Relaxed surfaces of CBeIn4Zr30Bi18 (P31m)

Miller indices refer to the conventional cell with roughly a = 8.9 Å, c = 18.0 Å. A slab's termination, or an adsorbate's site, needn't be the most stable one. Unless it was free, the lattice is the bulk crystal's, which may come from another functional.

A (0001) slab (1 Be, 18 Bi, 1 C, 4 In and 30 Zr atoms), relaxed in r2SCAN with the first 27 atoms held:
54
Lattice="8.8538 0 0 -4.4269 7.6676 0 0 0 31.4692" pbc="T T F"
Zr 4.427 2.556 12.043
Zr 0 5.112 12.043
Be 0 0 12.251
Zr 6.454 0 13.382
Zr 1.2 2.079 13.382
Zr -3.227 5.589 13.382
Bi 3.393 0 13.497
Bi -1.696 2.938 13.497
Bi 2.731 4.73 13.497
In 0 0 14.939
Zr 4.427 2.556 14.995
Zr 0 5.112 14.995
Zr 2.472 0 16.482
Bi 5.464 0 16.455
Zr -1.236 2.141 16.482
Bi 1.695 2.935 16.455
Bi -2.732 4.732 16.455
Zr 3.191 5.527 16.482
In 0 0 17.975
Zr 4.427 2.556 17.98
Zr 0 5.112 17.98
Bi 3.417 0 19.487
Zr 6.393 0 19.489
Zr 1.231 2.132 19.489
Bi -1.708 2.959 19.487
Bi 2.718 4.708 19.487
Zr -3.196 5.536 19.489
Bi 3.449 0 7.453
Bi -1.725 2.987 7.453
Bi 2.702 4.68 7.453
Zr 6.944 0 8.023
Zr 0.955 1.654 8.023
Zr -3.472 6.013 8.023
Zr 4.427 2.556 8.933
Zr 0 5.112 8.933
C 0 0 9.235
Zr 1.965 0 10.547
Bi 5.24 0 10.538
Zr -0.983 1.702 10.547
Bi 1.807 3.129 10.538
Bi -2.62 4.538 10.538
Zr 3.444 5.966 10.547
Zr 4.427 2.556 20.979
Zr 0 5.112 20.979
In 0 0 21.066
Zr 2.594 0 22.334
Zr -1.297 2.246 22.334
Zr 3.13 5.422 22.334
Bi 5.597 0 22.893
Bi 1.629 2.821 22.893
Bi -2.798 4.847 22.893
Zr 4.427 2.556 23.755
Zr 0 5.112 23.755
In 0 0 24.383

A (0001) slab (1 Be, 18 Bi, 1 C, 4 In and 30 Zr atoms), relaxed in r2SCAN with the first 33 atoms held:
54
Lattice="8.8538 0 0 -4.4269 7.6676 0 0 0 32.9802" pbc="T T F"
Zr 1.941 0 11.987
Zr -0.97 1.681 11.987
Zr 3.457 5.987 11.987
Bi 5.261 0 12.065
Bi 1.797 3.112 12.065
Bi -2.63 4.556 12.065
Zr 4.427 2.556 13.554
Zr 0 5.112 13.554
Be 0 0 13.762
Zr 6.454 0 14.893
Zr 1.2 2.079 14.893
Zr -3.227 5.589 14.893
Bi 3.393 0 15.008
Bi -1.696 2.938 15.008
Bi 2.731 4.73 15.008
In 0 0 16.45
Zr 4.427 2.556 16.506
Zr 0 5.112 16.506
Zr 2.472 0 17.993
Bi 5.464 0 17.966
Zr -1.236 2.141 17.993
Bi 1.695 2.935 17.966
Bi -2.732 4.732 17.966
Zr 3.191 5.527 17.993
In 0 0 19.486
Zr 4.427 2.556 19.491
Zr 0 5.112 19.491
Bi 3.417 0 20.998
Zr 6.393 0 21
Zr 1.231 2.132 21
Bi -1.708 2.959 20.998
Bi 2.718 4.708 20.998
Zr -3.196 5.536 21
Zr 4.427 2.556 7.813
Bi -1.7 3.055 8.726
Bi 2.632 4.668 8.726
Bi -0.932 7.613 8.726
Zr 6.892 0.015 9.495
Zr 0.994 1.692 9.495
Zr 5.395 5.961 9.495
Zr 0 5.112 10.463
Zr 4.427 2.556 10.572
C 0 0 10.666
In 0 0 22.509
Zr 0 5.112 22.461
Zr 4.427 2.556 22.608
Zr -1.145 2.215 23.82
Zr 3.082 5.569 23.82
Zr -1.937 7.552 23.82
Bi 5.452 0.099 24.294
Bi 1.786 2.896 24.294
Bi 6.042 4.673 24.294
Zr 0 5.112 25.21
In 0 0 25.771

A (10-10) slab (2 Be, 36 Bi, 2 C, 8 In and 60 Zr atoms), relaxed in r2SCAN:
108
Lattice="8.8538 0 0 0 17.9802 0 0 0 28.8911" pbc="T T F"
Bi 2.599 10.431 7.446
Bi 6.271 1.523 7.485
Bi 2.614 4.423 7.483
Bi 6.253 7.394 7.464
Bi 6.301 13.463 7.468
Bi 2.557 16.565 7.521
Zr 0.027 2.996 8.24
Zr 0.001 5.944 8.247
Zr 8.85 8.942 8.238
Zr 8.836 0.029 8.299
Zr 0.034 11.97 8.275
Zr 3.031 13.427 8.277
Zr 8.847 14.974 8.251
Zr 3.06 7.446 8.353
Zr 5.889 10.441 8.352
Zr 5.637 4.325 8.546
Zr 3.431 1.535 9.045
Zr 5.353 16.993 8.98
In 4.442 8.965 10.425
In 4.444 11.953 10.413
In 4.417 5.971 10.517
In 4.419 14.784 10.456
Be 4.434 3.29 10.63
Zr 2.022 4.373 10.585
Zr 6.927 7.486 10.598
Zr 1.969 10.467 10.611
Zr 6.989 13.436 10.614
C 4.396 0.163 10.694
Bi 0.845 1.541 10.732
Zr 6.369 1.529 10.663
Bi 7.793 4.49 10.68
Bi 1.08 7.439 10.668
Bi 7.837 10.464 10.681
Bi 1.149 13.541 10.669
Bi 7.893 16.459 10.694
Zr 2.352 16.813 10.677
Zr 3.453 1.503 12.353
Zr 5.369 16.805 12.379
Zr 5.602 4.423 12.697
Zr 3.245 7.523 12.733
Zr 5.612 10.478 12.691
Zr 3.242 13.461 12.792
Zr 8.844 0.004 13.228
Zr 8.837 3.053 13.218
Zr 0.006 6.001 13.208
Zr 0.015 8.98 13.201
Zr 0.021 11.998 13.195
Zr 0.02 14.956 13.2
Bi 2.716 4.522 13.532
Bi 6.148 7.471 13.543
Bi 6.132 13.509 13.504
Bi 2.711 10.492 13.586
Bi 6.218 1.556 13.722
Bi 2.636 16.453 13.698
Bi 1.791 1.556 15.169
Bi 7.063 16.453 15.193
Bi 1.721 7.471 15.348
Bi 7.138 10.492 15.305
Bi 7.143 4.522 15.359
Bi 1.705 13.509 15.387
Zr 4.417 0.004 15.663
Zr 4.41 3.053 15.673
Zr 4.433 6.001 15.683
Zr 4.442 8.98 15.69
Zr 4.448 11.998 15.697
Zr 4.447 14.956 15.691
Zr 7.669 13.461 16.099
Zr 1.175 4.423 16.194
Zr 7.672 7.523 16.158
Zr 1.185 10.478 16.2
Zr 7.88 1.503 16.538
Zr 0.942 16.805 16.512
C 8.822 0.163 18.197
Zr 1.942 1.529 18.228
Bi 5.272 1.541 18.159
Bi 3.366 4.49 18.211
Bi 5.507 7.439 18.223
Bi 3.41 10.464 18.21
Bi 5.576 13.541 18.222
Bi 3.466 16.459 18.197
Zr 6.779 16.813 18.214
Be 0.007 3.29 18.261
Zr 6.449 4.373 18.306
Zr 2.5 7.486 18.293
Zr 6.396 10.467 18.281
Zr 2.562 13.436 18.277
In 8.843 5.971 18.374
In 8.845 14.784 18.435
In 0.016 8.965 18.466
In 0.017 11.953 18.479
Zr 7.858 1.535 19.846
Zr 0.926 16.993 19.911
Zr 1.21 4.325 20.345
Zr 7.487 7.446 20.538
Zr 1.462 10.441 20.54
Zr 4.409 0.029 20.592
Zr 4.428 5.944 20.644
Zr 4.461 11.97 20.616
Zr 7.458 13.427 20.614
Zr 4.42 14.974 20.64
Zr 4.454 2.996 20.652
Zr 4.423 8.942 20.653
Bi 1.845 1.523 21.406
Bi 7.041 4.423 21.408
Bi 1.826 7.394 21.427
Bi 7.026 10.431 21.445
Bi 1.874 13.463 21.424
Bi 6.984 16.565 21.37

A (10-11) slab (2 Be, 36 Bi, 2 C, 8 In and 60 Zr atoms), relaxed in r2SCAN with the first 54 atoms held:
108
Lattice="8.8538 0 0 4.4269 19.5469 0 0 0 30.4722" pbc="T T F"
Zr 5.658 7.469 11.998
Zr 7.884 17.23 11.969
Bi 7.082 13.948 12.079
In 4.427 2.447 12.174
Zr 8.854 9.023 12.199
Zr 4.427 15.545 12.202
Bi 6.097 10.561 12.49
Bi 1.037 3.842 12.769
Zr 6.899 3.866 12.779
Zr 3.159 10.254 13.116
Bi 10.65 16.74 13.316
In 4.427 5.24 13.365
Zr 8.854 11.756 13.365
Zr 4.427 18.328 13.389
Zr 5.627 0.2 13.475
Bi 11.509 13.348 13.485
Zr 1.966 6.633 13.958
Bi 7.844 6.631 13.958
Bi 7.158 19.515 14.311
Zr 8.854 1.497 14.547
In 4.427 8.014 14.547
Zr 8.854 14.542 14.553
Bi 6.223 16.174 14.644
Zr 3.191 3.027 14.748
Zr 5.442 13.169 14.835
Zr 6.962 9.393 15.136
Bi 9.942 9.426 15.15
Bi 6.122 2.691 15.469
Zr 8.854 4.242 15.718
In 4.427 10.644 15.669
Zr 8.854 17.325 15.74
Zr 5.658 5.796 15.919
Zr 12.31 15.541 15.93
Bi 11.584 18.812 15.959
Bi 7.971 12.144 16.309
Zr 11.251 12.479 16.452
Bi 2.718 5.47 16.68
Zr 5.627 18.37 16.704
Zr 4.427 0.494 16.898
Zr 8.854 7.018 16.901
C 4.427 13.645 16.949
Bi 1.695 1.986 17.121
Zr 3.159 8.532 17.155
Zr 6.367 14.881 17.476
Bi 9.688 14.953 17.507
Bi 6.097 8.292 17.81
Zr 7.618 1.698 17.863
Zr 4.427 3.24 18.069
Zr 8.854 9.751 18.067
Zr 5.442 11.79 18.069
Be 4.427 16.514 18.172
Bi 7.145 4.784 18.289
Zr 10.881 17.555 18.616
Bi 7.82 17.66 18.661
Bi 10.7 19.071 7.561
Zr 4.505 17.494 7.856
In 8.663 13.473 8.187
Zr 9.793 16.218 8.169
Bi 2.621 2.271 8.727
Zr 8.868 0.633 8.797
Bi 3.54 14.899 9.099
Zr 7.867 18.645 9.058
Bi 7.209 8.585 9.549
Zr 6.932 15.516 9.467
Zr 5.613 1.71 9.663
Bi 6.176 4.894 9.878
Zr 8.846 3.363 9.963
C 8.87 16.696 10.035
Zr 7.576 11.63 10.143
Zr 4.466 9.929 10.169
Bi 10.484 11.437 10.479
Zr 10.824 17.967 10.537
Bi 5.296 17.921 10.579
Zr 3.121 4.634 10.755
Bi 2.586 7.706 11.008
Zr 9.876 14.758 10.993
Zr 8.76 6.222 11.066
Zr 4.438 12.753 11.087
Be 8.852 19.543 11.188
Zr 2.015 1.041 11.559
Bi 7.807 1.107 11.649
Zr 3.475 14.279 18.979
Zr 1.192 4.467 19.177
Zr 4.392 6.03 19.196
Zr 8.775 12.51 19.198
In 4.416 18.981 19.253
Bi 2.639 11.137 19.353
Bi 10.465 7.657 19.626
Bi 5.499 0.815 19.753
Zr 2.466 0.828 19.884
Zr 7.611 7.105 20.231
Zr 4.504 8.809 20.27
Zr 8.837 15.32 20.327
Bi 6.212 13.783 20.421
Zr 5.587 16.727 20.503
In 8.765 2.167 20.563
Bi 7.122 10.321 20.575
Bi 3.483 3.528 20.932
Zr 6.391 3.657 20.908
Zr 8.866 18.017 21.435
Bi 11.465 16.271 21.465
Zr 2.5 6.072 21.832
Zr 11.923 19.322 21.762
Bi 5.416 6.563 22.177
In 8.732 4.966 22.262
Zr 4.403 1.129 22.537
Bi 6.205 18.965 22.682
Zr 1.534 2.421 22.765

A (10-12) slab (2 Be, 36 Bi, 2 C, 8 In and 60 Zr atoms), relaxed in r2SCAN with the first 42 atoms held:
108
Lattice="8.8538 0 0 0 23.6317 0 0 0 27.8701" pbc="T T F"
Zr 0 0.192 12.049
Zr 0 8.066 12.046
In 4.427 4.141 12.058
Zr 4.427 12.029 12.067
Zr 4.427 19.894 12.057
Be 0 16.147 12.22
Zr 7.884 13.706 12.347
Bi 2.655 9.549 12.636
Zr 5.658 1.615 12.705
Bi 1.695 21.251 12.715
Zr 6.962 5.281 13.031
Zr 6.454 17.008 12.955
Bi 3.393 17.095 13.029
Bi 1.088 5.309 13.054
Bi 2.718 1.077 13.334
Zr 7.618 20.755 13.337
Bi 1.797 12.837 13.487
In 4.427 6.316 13.913
Zr 5.442 8.975 13.871
Zr 0 2.487 14.007
Zr 0 10.37 14.012
Zr 4.427 14.331 14.03
In 0 18.192 13.965
Zr 4.427 22.165 13.994
Zr 1.2 15.659 14.536
Bi 6.223 11.9 14.586
Zr 3.159 3.857 14.701
Bi 7.145 23.573 14.665
Bi 5.464 19.346 14.949
Bi 7.971 7.557 14.971
Zr 2.472 19.366 14.966
Zr 2.397 7.834 15.208
Bi 6.097 3.433 15.255
Bi 7.158 15.189 15.264
Zr 1.231 23.037 15.296
Zr 3.457 10.912 15.624
Zr 0 4.749 15.935
Zr 4.427 16.577 15.946
In 0 20.502 15.935
Zr 4.427 0.829 15.952
C 4.427 8.798 16.03
Zr 0 12.672 15.975
Bi 7.205 6.082 7.478
In 8.621 11.177 7.619
Zr 8.696 3.573 8.398
Zr 0.942 13.793 8.403
Zr 4.488 7.203 8.485
Zr 4.408 15.136 8.475
Bi 2.656 4.807 8.655
Bi 1.814 16.682 8.654
Zr 7.544 8.835 8.945
Bi 3.563 12.28 8.894
Bi 0.977 0.628 9.011
Bi 1.622 8.61 9.169
In 4.217 1.878 9.353
Zr 6.932 12.793 9.447
Bi 2.824 20.251 9.388
Zr 6.884 0.956 9.519
Zr 5.765 4.448 9.606
Zr 7.907 15.864 9.941
Zr 0.035 5.856 10.178
Zr 4.437 9.683 10.172
Zr 4.379 17.591 10.16
Zr 0.101 21.521 10.21
C 0.027 13.737 10.339
Bi 7.097 18.961 10.505
Zr 1.029 11.614 10.673
Zr 3.178 23.097 10.748
Bi 6.08 7.229 11.006
Zr 1.98 2.984 11.076
Bi 7.878 3.096 11.23
Zr 3.085 6.689 11.246
Zr 1.98 14.816 11.195
Bi 5.287 14.821 11.184
Bi 6.062 22.392 11.203
Zr 1.175 18.358 11.278
Bi 7.094 10.557 11.464
Zr 5.461 6.606 16.535
Bi 2.785 14.011 16.503
Zr 7.604 17.938 16.597
Bi 1.613 2.262 16.787
Bi 3.528 21.566 16.837
Zr 6.413 9.81 16.863
Bi 0.834 9.897 16.917
Zr 6.472 21.662 16.912
Zr 7.589 1.646 17.213
Zr 5.65 13.35 17.359
Bi 2.647 5.684 17.584
Zr 0.133 15.03 17.747
Bi 1.744 17.594 17.681
Zr 4.577 18.81 17.745
Zr 4.511 3.197 17.756
Zr 8.791 7.074 17.844
Zr 3.51 8.761 18.045
Be 4.454 11.179 18.045
Zr 1.32 20.478 18.326
Zr 2.439 0.089 18.459
Bi 7.139 4.544 18.503
Zr 2.106 12.09 18.526
Bi 6.183 16.319 18.711
In 8.556 22.842 18.701
Bi 5.395 0.492 18.933
Zr 3.423 15.455 18.94
Bi 8.089 12.655 19.199
Bi 6.14 7.801 19.341
Zr 8.525 9.582 19.577
Zr 5.971 10.735 19.864
In 4.264 12.993 20.258
